Relaxed structures from a DFT study of the Si vacancy at the Si core of the Frank partial of vacancy type in SiC (P63mc)

They can include metastable forms and reference structures, such as a clean host or a free molecule. Learned potentials proposed many of the starting structures, and made any amorphous part.

The defect in the dipole's cell (C360Si359, charge -3, net moment 1 μB), relaxed in r2SCAN:
719
Lattice="15.9459 -19.0004 0.0069 16.0182 19.0004 0.1043 0 0 12.3107" pbc="T T T"
C 15.935 -9.074 0.031
Si 19.473 -8.431 0.046
C 14.196 -6.488 0.047
C 21.251 -8.997 0.05
Si 24.797 -8.032 0.066
C 19.481 -6.545 0.064
Si 15.983 -5.928 0.061
Si 21.239 -5.856 0.069
C 16.032 -4.058 0.091
C 21.254 -3.996 0.082
C 10.71 -3.708 0.062
Si 17.801 -3.432 0.093
Si 12.551 -3.336 0.093
Si 22.995 -3.292 0.074
C 17.874 -1.561 0.121
C 23.149 -1.408 0.077
Si 16.139 -0.932 0.137
Si 21.353 -0.895 0.1
C 21.2 0.92 0.121
Si 19.512 1.553 0.129
C 8.987 2.863 0.116
C 14.29 3.411 0.148
C 19.477 3.427 0.113
Si 10.733 3.746 0.146
Si 21.247 3.985 0.102
Si 16.034 4.056 0.133
C 10.687 5.604 0.111
Si 7.115 5.747 0.065
C 16.008 5.931 0.11
C 21.269 5.855 0.09
Si 12.458 6.377 0.111
Si 17.774 6.569 0.102
C 7.126 7.653 0.064
C 12.467 8.254 0.093
C 17.766 8.464 0.086
Si 10.659 8.686 0.085
Si 15.992 9.079 0.087
C 10.662 10.564 0.068
C 12.692 -1.51 0.17
Si 10.982 -0.87 0.224
C 16.121 0.933 0.166
Si 14.391 1.551 0.189
C 11.043 0.918 0.282
Si 9.223 1.022 0.391
Si 6.352 0.23 1.225
C 7.999 -3.319 1.408
Si 4.455 -2.307 1.426
C 4.493 -0.358 1.354
Si 0.784 0.321 1.447
C 25.376 0.34 1.353
C 16.783 -16.754 1.486
C 18.616 -14.201 1.526
C 13.23 -14.042 1.518
Si 15.02 -13.494 1.525
Si 20.402 -13.518 1.55
C 15.041 -11.571 1.548
C 9.728 -11.107 1.528
Si 13.279 -10.83 1.545
C 7.944 -8.389 1.506
Si 11.511 -8.153 1.543
C 6.165 -5.675 1.481
Si 7.971 -5.228 1.466
C 2.629 -2.902 1.457
C 6.347 2.285 1.481
Si 2.657 2.876 1.479
C 20.4 -11.589 1.574
Si 18.605 -10.996 1.563
C 18.598 -9.096 1.579
C 13.265 -8.932 1.557
C 23.924 -8.748 1.602
Si 16.829 -8.456 1.576
Si 22.118 -8.301 1.595
C 16.845 -6.566 1.597
C 22.117 -6.438 1.605
C 11.52 -6.266 1.557
Si 18.614 -5.931 1.605
Si 13.34 -5.833 1.587
Si 23.867 -5.7 1.605
C 18.65 -4.06 1.626
C 13.399 -3.983 1.628
C 23.844 -3.89 1.607
Si 15.186 -3.416 1.635
Si 20.407 -3.39 1.627
Si 9.818 -3.013 1.605
Si 25.487 -2.948 1.613
C 29.114 -2.935 1.592
Si 24.229 -1.043 1.626
C 30.905 -0.307 1.572
Si 27.197 0.526 1.589
Si 22.242 1.505 1.56
C 27.36 2.504 1.607
Si 29.165 3.016 1.611
Si 8.035 3.307 1.629
C 22.083 3.36 1.621
C 8.027 5.217 1.616
C 23.922 5.639 1.606
C 18.64 5.931 1.642
Si 25.74 5.974 1.63
Si 9.776 6.099 1.642
Si 15.127 6.537 1.647
Si 20.423 6.497 1.634
C 9.796 7.981 1.626
Si 7.981 8.377 1.605
C 15.121 8.423 1.629
C 20.416 8.389 1.621
Si 23.992 8.709 1.617
Si 13.329 8.945 1.628
Si 18.658 9.073 1.622
C 13.318 10.843 1.612
C 18.641 10.975 1.608
Si 11.508 11.308 1.606
Si 22.203 11.409 1.606
Si 16.858 11.633 1.608
C 11.495 13.216 1.596
C 16.842 13.555 1.594
Si 13.214 14.097 1.595
Si 18.638 14.173 1.585
Si 14.97 16.757 1.577
C 15.278 -1.553 1.675
C 20.498 -1.533 1.65
Si 13.554 -0.915 1.706
Si 18.747 -0.929 1.66
C 13.566 0.927 1.738
C 18.711 0.933 1.696
Si 16.976 1.562 1.7
C 11.677 3.321 1.696
C 16.896 3.44 1.672
Si 23.89 3.744 1.652
Si 13.411 3.99 1.683
Si 18.652 4.05 1.659
C 13.37 5.842 1.653
C 9.95 -1.18 1.793
Si 11.829 1.506 1.795
C 8.764 -0.071 2.04
C 7.283 -0.562 2.608
Si 7.18 -2.513 2.902
Si 3.562 0.304 2.929
C 14.044 -16.696 3.034
Si 15.863 -16.102 3.032
Si 8.846 -7.857 3.045
C 8.833 -5.951 3.022
Si 5.313 -4.951 3.013
C 5.346 -3.004 2.974
C 1.723 -0.325 2.973
C 3.586 2.237 3.008
Si 5.4 2.908 3.03
C 15.913 -14.174 3.058
Si 17.706 -13.558 3.069
Si 12.357 -13.321 3.06
C 17.717 -11.637 3.096
C 12.38 -11.391 3.078
Si 15.938 -10.971 3.091
Si 21.263 -10.884 3.121
Si 10.631 -10.582 3.068
C 15.935 -9.073 3.108
C 21.251 -8.999 3.128
C 10.599 -8.68 3.075
Si 14.176 -8.368 3.102
Si 19.474 -8.431 3.124
Si 24.798 -8.035 3.143
C 14.197 -6.488 3.124
C 19.482 -6.545 3.141
C 24.802 -6.172 3.142
Si 15.984 -5.928 3.138
Si 21.24 -5.856 3.146
Si 10.661 -5.575 3.095
Si 26.522 -5.25 3.143
C 10.71 -3.709 3.14
Si 23.005 -3.298 3.149
C 26.503 -3.341 3.14
Si 28.163 -2.32 3.133
C 23.171 -1.42 3.149
C 28.103 -0.283 3.117
Si 29.961 0.347 3.119
C 24.636 3.069 3.144
C 5.381 4.871 3.081
Si 7.115 5.747 3.143
C 7.126 7.653 3.142
C 10.663 10.563 3.147
C 21.303 10.845 3.146
C 15.973 10.982 3.15
Si 14.173 11.557 3.148
Si 19.539 11.583 3.144
C 14.147 13.495 3.136
C 19.529 13.506 3.127
Si 15.926 14.19 3.131
C 15.907 16.116 3.117
Si 17.725 16.751 3.099
C 16.034 -4.058 3.168
C 21.259 -3.996 3.159
Si 17.802 -3.432 3.169
Si 12.551 -3.337 3.171
C 17.877 -1.562 3.195
C 12.69 -1.511 3.247
Si 16.142 -0.934 3.212
Si 21.404 -0.891 3.182
C 16.129 0.93 3.236
C 21.428 0.941 3.22
Si 19.635 1.553 3.213
C 8.986 2.863 3.194
Si 26.439 3.224 3.154
C 14.294 3.41 3.224
C 19.504 3.421 3.196
Si 10.732 3.746 3.223
Si 21.275 3.963 3.184
Si 16.038 4.055 3.208
C 26.591 5.218 3.158
C 10.687 5.604 3.188
C 21.28 5.841 3.17
C 16.009 5.931 3.187
Si 23.085 6.312 3.153
Si 12.458 6.377 3.188
Si 17.776 6.567 3.178
C 23.074 8.202 3.155
C 12.467 8.254 3.171
C 17.767 8.463 3.163
Si 10.659 8.686 3.163
Si 21.324 8.948 3.156
Si 15.993 9.078 3.164
Si 10.981 -0.871 3.301
Si 14.397 1.55 3.263
C 11.041 0.918 3.358
Si 9.222 1.022 3.469
Si 6.351 0.229 4.303
C 4.493 -0.357 4.432
Si 7.97 -5.228 4.543
C 7.999 -3.319 4.485
C 2.629 -2.902 4.535
Si 4.455 -2.307 4.504
Si 0.786 0.322 4.527
C 16.784 -16.753 4.564
C 18.617 -14.2 4.603
C 13.233 -14.039 4.595
Si 15.022 -13.492 4.601
Si 20.402 -13.518 4.628
C 15.042 -11.569 4.625
C 9.729 -11.104 4.604
Si 18.605 -10.996 4.641
Si 13.28 -10.829 4.618
C 13.265 -8.931 4.634
C 7.944 -8.389 4.585
Si 11.511 -8.152 4.619
C 11.52 -6.266 4.634
C 6.165 -5.675 4.559
Si 24.294 -1.054 4.643
C 6.347 2.285 4.559
Si 2.658 2.876 4.557
Si 23.893 3.761 4.639
C 20.401 -11.589 4.652
C 18.598 -9.096 4.657
C 23.924 -8.749 4.681
Si 16.829 -8.455 4.653
Si 22.117 -8.304 4.672
C 16.846 -6.566 4.674
C 22.115 -6.442 4.682
Si 18.615 -5.93 4.682
Si 13.34 -5.833 4.665
Si 23.865 -5.708 4.682
C 18.652 -4.06 4.702
C 13.399 -3.983 4.705
C 23.842 -3.905 4.684
Si 15.186 -3.417 4.711
Si 20.41 -3.389 4.699
Si 9.818 -3.013 4.682
Si 25.487 -2.968 4.675
C 29.116 -2.934 4.673
C 15.277 -1.553 4.749
C 20.507 -1.53 4.716
Si 18.754 -0.93 4.73
C 30.909 -0.307 4.656
C 25.436 0.311 4.734
Si 27.204 0.495 4.665
C 18.736 0.933 4.746
C 27.373 2.504 4.684
Si 29.169 3.018 4.679
Si 8.035 3.307 4.707
C 16.901 3.439 4.745
C 22.09 3.362 4.746
Si 18.656 4.048 4.734
C 8.027 5.217 4.694
C 23.923 5.648 4.697
C 13.37 5.841 4.73
C 18.642 5.929 4.717
Si 25.743 5.979 4.689
Si 9.776 6.099 4.719
Si 15.127 6.537 4.722
Si 20.425 6.496 4.707
C 9.797 7.981 4.704
Si 7.981 8.377 4.683
C 15.121 8.423 4.706
C 20.417 8.388 4.697
Si 23.992 8.71 4.695
Si 13.329 8.945 4.706
Si 18.658 9.073 4.698
C 13.318 10.843 4.69
C 18.641 10.975 4.686
Si 11.508 11.308 4.685
Si 22.203 11.41 4.683
Si 16.858 11.633 4.685
C 11.496 13.217 4.678
C 16.842 13.555 4.672
Si 13.214 14.098 4.675
Si 18.637 14.173 4.662
Si 14.971 16.758 4.657
Si 13.553 -0.916 4.781
C 13.565 0.926 4.809
Si 16.989 1.562 4.758
C 11.677 3.321 4.772
Si 13.411 3.99 4.758
C 9.95 -1.18 4.87
Si 11.829 1.506 4.87
Si 22.273 1.512 4.87
C 8.763 -0.071 5.117
C 7.283 -0.562 5.686
Si 7.18 -2.513 5.979
Si 3.562 0.304 6.007
Si 24.537 1.261 5.963
C 14.047 -16.692 6.111
Si 15.865 -16.101 6.109
C 15.914 -14.172 6.136
Si 17.707 -13.557 6.146
Si 12.374 -13.305 6.134
Si 10.632 -10.579 6.144
Si 8.846 -7.855 6.122
C 8.833 -5.951 6.1
Si 5.313 -4.95 6.09
C 5.347 -3.004 6.052
C 1.723 -0.325 6.053
C 3.586 2.237 6.086
Si 5.4 2.908 6.108
C 17.717 -11.636 6.173
C 12.384 -11.383 6.155
Si 15.939 -10.971 6.168
Si 21.263 -10.884 6.2
C 15.935 -9.073 6.186
C 21.251 -8.998 6.207
C 10.599 -8.679 6.153
Si 14.176 -8.368 6.179
Si 19.473 -8.431 6.201
Si 24.798 -8.034 6.223
C 14.197 -6.488 6.201
C 19.481 -6.546 6.219
C 24.8 -6.17 6.223
Si 15.984 -5.928 6.216
Si 21.239 -5.857 6.221
Si 10.661 -5.575 6.172
Si 26.519 -5.246 6.221
C 16.033 -4.058 6.244
C 21.256 -3.997 6.235
C 10.71 -3.708 6.217
Si 17.802 -3.432 6.244
Si 12.551 -3.337 6.248
Si 23.001 -3.297 6.215
C 26.494 -3.327 6.219
Si 28.163 -2.311 6.212
C 23.167 -1.42 6.199
C 28.125 -0.274 6.21
Si 29.969 0.351 6.208
C 24.703 3.098 6.205
Si 26.539 3.31 6.212
C 5.382 4.871 6.159
C 26.602 5.248 6.233
Si 7.115 5.747 6.221
Si 23.078 6.318 6.227
C 7.126 7.653 6.22
C 23.073 8.205 6.235
C 12.467 8.254 6.248
C 17.766 8.464 6.239
Si 10.659 8.686 6.241
Si 21.322 8.949 6.234
Si 15.992 9.079 6.241
C 10.662 10.564 6.225
C 21.303 10.846 6.223
C 15.973 10.982 6.227
Si 14.173 11.558 6.226
Si 19.539 11.584 6.221
C 14.147 13.495 6.215
C 19.529 13.506 6.204
Si 15.926 14.19 6.209
C 15.907 16.116 6.196
Si 17.726 16.751 6.178
C 17.877 -1.561 6.265
C 12.691 -1.511 6.323
Si 16.141 -0.933 6.284
Si 21.379 -0.9 6.266
C 16.128 0.932 6.296
Si 19.557 1.55 6.31
Si 14.395 1.55 6.331
C 8.986 2.863 6.271
C 14.292 3.41 6.298
C 19.488 3.424 6.281
Si 10.732 3.746 6.3
Si 21.256 3.981 6.269
Si 16.036 4.055 6.282
C 10.687 5.604 6.265
C 16.008 5.931 6.262
C 21.272 5.852 6.253
Si 12.457 6.377 6.265
Si 17.774 6.568 6.253
Si 10.982 -0.871 6.378
C 11.041 0.918 6.434
C 21.281 0.924 6.352
Si 9.222 1.022 6.545
Si 6.352 0.229 7.381
C 4.494 -0.357 7.51
C 16.784 -16.753 7.642
C 6.166 -5.675 7.636
Si 7.971 -5.228 7.621
C 8 -3.318 7.563
C 2.63 -2.902 7.613
Si 4.456 -2.307 7.582
Si 0.788 0.322 7.608
C 6.348 2.285 7.637
Si 2.658 2.877 7.635
C 18.617 -14.2 7.681
C 13.232 -14.037 7.672
Si 15.024 -13.491 7.679
Si 20.402 -13.518 7.706
C 15.042 -11.569 7.703
C 20.4 -11.589 7.73
C 9.728 -11.101 7.682
Si 18.605 -10.996 7.718
Si 13.281 -10.826 7.697
C 18.597 -9.096 7.735
C 13.265 -8.93 7.712
Si 16.829 -8.456 7.731
C 7.945 -8.387 7.662
Si 22.118 -8.3 7.749
Si 11.512 -8.151 7.697
C 11.52 -6.265 7.712
Si 13.34 -5.833 7.742
Si 24.22 -1.06 7.728
C 30.912 -0.307 7.74
C 25.228 0.5 7.676
Si 27.161 0.528 7.709
C 16.842 13.555 7.75
Si 18.638 14.173 7.74
Si 14.971 16.758 7.737
C 23.924 -8.748 7.759
C 16.844 -6.567 7.752
C 22.117 -6.436 7.76
Si 18.612 -5.932 7.759
Si 23.866 -5.697 7.759
C 18.647 -4.063 7.779
C 13.399 -3.982 7.782
C 23.844 -3.884 7.761
Si 15.187 -3.416 7.788
Si 20.403 -3.397 7.777
Si 9.819 -3.013 7.76
Si 25.489 -2.946 7.756
C 29.113 -2.934 7.753
C 15.278 -1.552 7.824
C 20.488 -1.543 7.796
Si 18.736 -0.931 7.808
C 18.669 0.93 7.83
Si 16.95 1.563 7.838
C 27.365 2.522 7.756
Si 29.177 3.019 7.756
Si 8.036 3.307 7.785
C 11.676 3.321 7.849
C 16.886 3.441 7.824
C 22.084 3.362 7.815
Si 23.881 3.777 7.75
Si 13.41 3.99 7.834
Si 18.64 4.055 7.813
C 8.028 5.217 7.772
C 23.928 5.641 7.764
C 13.369 5.842 7.807
C 18.636 5.935 7.796
Si 25.748 5.99 7.771
Si 9.776 6.099 7.797
Si 15.126 6.537 7.799
Si 20.417 6.504 7.786
C 9.796 7.981 7.782
Si 7.981 8.378 7.761
C 15.121 8.424 7.783
C 20.414 8.393 7.775
Si 23.991 8.714 7.772
Si 13.328 8.946 7.783
Si 18.656 9.075 7.776
C 13.317 10.844 7.767
C 18.64 10.976 7.763
Si 11.507 11.31 7.763
Si 22.203 11.411 7.76
Si 16.857 11.634 7.763
C 11.493 13.22 7.756
Si 13.214 14.098 7.753
C 9.951 -1.18 7.948
Si 13.554 -0.914 7.857
C 13.566 0.928 7.883
Si 11.829 1.506 7.945
Si 22.149 1.504 7.953
C 8.765 -0.07 8.195
C 7.284 -0.561 8.764
C 5.347 -3.004 9.13
Si 7.181 -2.512 9.057
C 1.726 -0.325 9.131
Si 3.564 0.304 9.085
C 14.04 -16.693 9.188
Si 15.864 -16.102 9.187
C 15.912 -14.173 9.214
Si 17.707 -13.557 9.224
Si 12.373 -13.305 9.215
C 12.383 -11.384 9.233
Si 15.939 -10.971 9.246
Si 10.632 -10.578 9.224
C 10.6 -8.679 9.231
Si 8.846 -7.854 9.201
C 8.834 -5.95 9.178
Si 5.313 -4.95 9.168
Si 24.403 1.282 9.191
C 3.586 2.237 9.164
Si 5.401 2.908 9.185
C 5.382 4.871 9.237
C 17.716 -11.637 9.251
Si 21.263 -10.883 9.277
C 15.935 -9.074 9.264
C 21.251 -8.996 9.284
Si 14.176 -8.367 9.257
Si 19.473 -8.431 9.279
Si 24.797 -8.031 9.3
C 14.196 -6.488 9.279
C 19.481 -6.546 9.296
C 24.798 -6.165 9.3
Si 15.983 -5.928 9.294
Si 21.238 -5.857 9.3
Si 10.662 -5.574 9.25
Si 26.516 -5.246 9.3
C 16.031 -4.058 9.322
C 21.253 -3.998 9.313
C 10.711 -3.708 9.295
Si 17.799 -3.433 9.323
Si 12.552 -3.336 9.326
Si 22.993 -3.295 9.3
C 26.486 -3.325 9.299
Si 28.15 -2.319 9.287
C 17.869 -1.563 9.346
C 23.145 -1.41 9.292
Si 21.346 -0.901 9.341
C 28.049 -0.27 9.27
Si 29.945 0.353 9.272
C 8.987 2.863 9.349
C 24.689 3.107 9.294
Si 26.527 3.31 9.3
Si 21.244 3.987 9.346
C 26.598 5.246 9.312
C 10.687 5.604 9.343
Si 7.115 5.747 9.298
C 16.005 5.932 9.341
C 21.269 5.855 9.326
Si 23.076 6.315 9.309
Si 12.458 6.377 9.343
Si 17.771 6.571 9.333
C 7.126 7.653 9.297
C 23.074 8.201 9.31
C 12.467 8.254 9.326
C 17.765 8.466 9.318
Si 10.659 8.687 9.318
Si 21.321 8.95 9.311
Si 15.991 9.079 9.319
C 10.661 10.566 9.302
C 21.304 10.846 9.301
C 15.972 10.982 9.305
Si 14.172 11.558 9.304
Si 19.539 11.584 9.299
C 14.147 13.495 9.293
C 19.529 13.506 9.282
Si 15.927 14.19 9.287
C 15.907 16.115 9.274
Si 17.727 16.75 9.256
C 12.694 -1.51 9.401
Si 16.135 -0.932 9.364
C 16.108 0.932 9.382
C 21.184 0.916 9.407
Si 14.383 1.551 9.413
Si 19.493 1.552 9.38
C 14.286 3.411 9.377
C 19.475 3.427 9.353
Si 10.733 3.746 9.378
Si 16.028 4.057 9.361
Si 10.983 -0.87 9.456
C 11.044 0.918 9.513
Si 9.224 1.023 9.624
Si 6.353 0.23 10.459
C 8 -3.318 10.641
C 4.495 -0.357 10.588
C 16.781 -16.754 10.719
C 7.944 -8.388 10.739
C 6.166 -5.675 10.714
Si 7.971 -5.228 10.699
C 2.631 -2.903 10.69
Si 4.456 -2.307 10.659
Si 0.783 0.322 10.679
C 6.348 2.285 10.714
Si 2.657 2.876 10.712
C 18.616 -14.201 10.759
C 13.231 -14.039 10.75
Si 15.023 -13.492 10.757
Si 20.402 -13.518 10.783
C 15.041 -11.57 10.78
C 20.4 -11.589 10.808
C 9.728 -11.102 10.76
Si 18.605 -10.996 10.796
Si 13.28 -10.827 10.776
C 18.597 -9.096 10.812
C 13.265 -8.93 10.79
C 23.923 -8.747 10.836
Si 16.828 -8.456 10.809
Si 22.118 -8.3 10.828
Si 11.511 -8.152 10.776
C 16.844 -6.567 10.83
C 22.117 -6.436 10.838
C 11.52 -6.266 10.79
Si 18.611 -5.933 10.838
Si 13.34 -5.833 10.82
Si 23.865 -5.695 10.839
C 23.84 -3.881 10.841
Si 9.819 -3.012 10.838
Si 25.483 -2.94 10.84
C 29.11 -2.932 10.826
Si 24.202 -1.056 10.832
C 30.898 -0.307 10.805
C 25.224 0.491 10.766
Si 27.152 0.526 10.813
C 27.362 2.518 10.834
Si 29.173 3.018 10.837
Si 23.871 3.779 10.848
C 8.028 5.217 10.849
C 23.926 5.643 10.845
Si 7.981 8.378 10.838
C 13.316 10.844 10.845
C 18.64 10.976 10.841
Si 11.507 11.31 10.84
Si 22.203 11.41 10.839
Si 16.857 11.634 10.841
C 11.493 13.221 10.832
C 16.842 13.555 10.827
Si 13.213 14.098 10.829
Si 18.638 14.172 10.818
Si 14.967 16.757 10.811
C 18.645 -4.064 10.858
C 13.399 -3.982 10.861
Si 15.187 -3.416 10.867
Si 20.4 -3.398 10.857
C 15.279 -1.551 10.907
C 20.48 -1.547 10.876
Si 13.554 -0.914 10.939
Si 18.729 -0.93 10.889
C 18.646 0.929 10.912
Si 22.141 1.492 10.92
Si 16.936 1.563 10.922
Si 8.036 3.307 10.863
C 11.677 3.321 10.929
C 16.882 3.442 10.901
C 22.076 3.364 10.876
Si 13.41 3.99 10.915
Si 18.636 4.057 10.89
C 13.369 5.842 10.886
C 18.634 5.936 10.873
Si 25.746 5.988 10.857
Si 9.776 6.099 10.875
Si 15.126 6.537 10.879
Si 20.416 6.505 10.865
C 9.796 7.981 10.859
C 15.121 8.424 10.862
C 20.413 8.393 10.852
Si 23.991 8.713 10.851
Si 13.328 8.946 10.861
Si 18.656 9.075 10.854
C 9.952 -1.18 11.025
C 13.566 0.928 10.969
Si 11.829 1.506 11.027
C 8.766 -0.07 11.273
C 7.285 -0.562 11.841
Si 7.181 -2.513 12.135
Si 5.313 -4.95 12.246
C 5.347 -3.004 12.207
C 1.721 -0.326 12.205
Si 3.562 0.304 12.161
C 3.585 2.237 12.241
C 14.038 -16.693 12.268
Si 15.861 -16.102 12.266
C 15.911 -14.173 12.292
Si 17.706 -13.558 12.302
Si 12.371 -13.307 12.296
C 17.716 -11.637 12.329
C 12.383 -11.386 12.311
Si 15.938 -10.972 12.325
Si 10.631 -10.581 12.305
C 10.599 -8.68 12.308
Si 14.176 -8.368 12.336
Si 8.846 -7.856 12.279
C 8.833 -5.951 12.255
Si 10.662 -5.575 12.328
C 28.084 -0.272 12.345
Si 29.954 0.352 12.348
Si 5.4 2.908 12.263
C 5.381 4.871 12.314
C 15.906 16.116 12.349
Si 17.725 16.75 12.332
Si 21.263 -10.883 12.355
C 24.799 -6.167 12.375
Si 26.517 -5.244 12.378
C 26.488 -3.323 12.376
Si 28.155 -2.316 12.366
Si 24.415 1.276 12.362
C 24.696 3.103 12.373
Si 26.526 3.303 12.385
C 26.599 5.242 12.392
Si 23.077 6.315 12.393
C 23.072 8.203 12.387
Si 21.322 8.949 12.39
C 21.303 10.846 12.379
C 15.973 10.982 12.383
Si 14.173 11.557 12.381
Si 19.539 11.584 12.377
C 14.147 13.495 12.369
C 19.529 13.506 12.36
Si 15.926 14.19 12.363
